Relaxed point defects in Ca2InSn2 (P4/mnc)

Each is one defect in a periodic cell, named by the atoms that it adds and removes. Nearby atoms may have rearranged, and its site needn't be the most stable one. Unless it was free, the lattice is the bulk crystal's, which may come from another functional.

One In vacancy (Ca24In11Sn24), relaxed in r2SCAN:
59
Lattice="7.7579 -7.7579 0 -7.7579 15.5158 9.5769 -23.2737 23.2737 28.7306" pbc="T T T"
Sn -1.025 2.782 2.392
Ca 2.603 -1.336 4.766
Ca -1.333 5.159 4.762
In -3.87 3.879 6.611
Sn -1.024 2.841 7.196
Sn -2.839 6.707 7.174
Sn -4.906 8.779 7.191
In 0.018 0.005 7.742
Ca -1.26 5.217 9.607
Ca -5.156 6.439 9.6
Ca -2.534 9.028 9.609
Ca -6.42 10.345 9.607
In -7.744 7.753 11.487
Sn -2.762 6.734 11.971
Sn -4.901 8.723 11.986
Sn -8.741 10.597 11.979
Sn -6.728 12.729 11.968
In -3.873 11.63 12.308
In -3.853 3.934 12.439
Ca -6.406 10.361 14.335
Ca -5.156 6.434 14.358
Ca -9.049 12.932 14.355
Ca -10.357 16.839 14.351
In -11.633 11.636 16.186
Sn -8.79 10.607 16.758
Sn -6.711 12.67 16.768
Sn -10.595 14.482 16.765
Sn -12.673 16.552 16.762
Ca -9.04 12.957 19.155
Ca -12.968 14.225 19.166
Ca -10.314 16.815 19.168
Ca -14.235 18.071 19.154
Sn -10.619 14.459 21.546
Sn -12.659 16.58 21.546
Sn -16.563 18.387 21.546
Sn -14.482 20.412 21.555
Ca -12.962 14.223 23.931
Ca -14.216 18.1 23.942
Ca -16.842 20.695 23.937
Ca -18.087 24.592 23.922
Sn -16.572 18.366 26.327
Sn -14.49 20.427 26.345
Sn -18.378 22.248 26.337
Sn -20.428 24.332 26.325
In -15.535 23.265 26.87
In -15.516 15.518 26.963
Ca -18.108 24.585 28.746
Ca -16.853 20.687 28.76
Ca -20.741 22.003 28.756
Ca -22.012 25.815 28.76
In -23.29 31.039 30.676
Sn -18.375 22.301 31.136
Sn -20.506 24.294 31.12
Sn -22.286 28.191 31.133
In -19.428 27.102 31.622
Ca -21.972 25.849 33.507
Ca -25.864 32.341 33.51
In -27.163 34.913 35.338
Sn -22.232 28.182 35.9
